Relaxed crystal structures

YOs2Be2 (I4/mmm), no spin, relaxed in r2SCAN:
{"group": "I4/mmm", "cell": {"a": 4.109, "c": 9.084}, "sites": [["Y", "2a", 0, 0, 0], ["Os", "4d", 0, 0.5, 0.25], ["Be", "4e", 0, 0, 0.3491]]}

UIr2Be2 (I4/mmm), relaxed in r2SCAN:
{"group": "I4/mmm", "cell": {"a": 3.895, "c": 10.021}, "sites": [["U", "2a", 0, 0, 0], ["Be", "4d", 0, 0.5, 0.25], ["Ir", "4e", 0, 0, 0.3691]]}
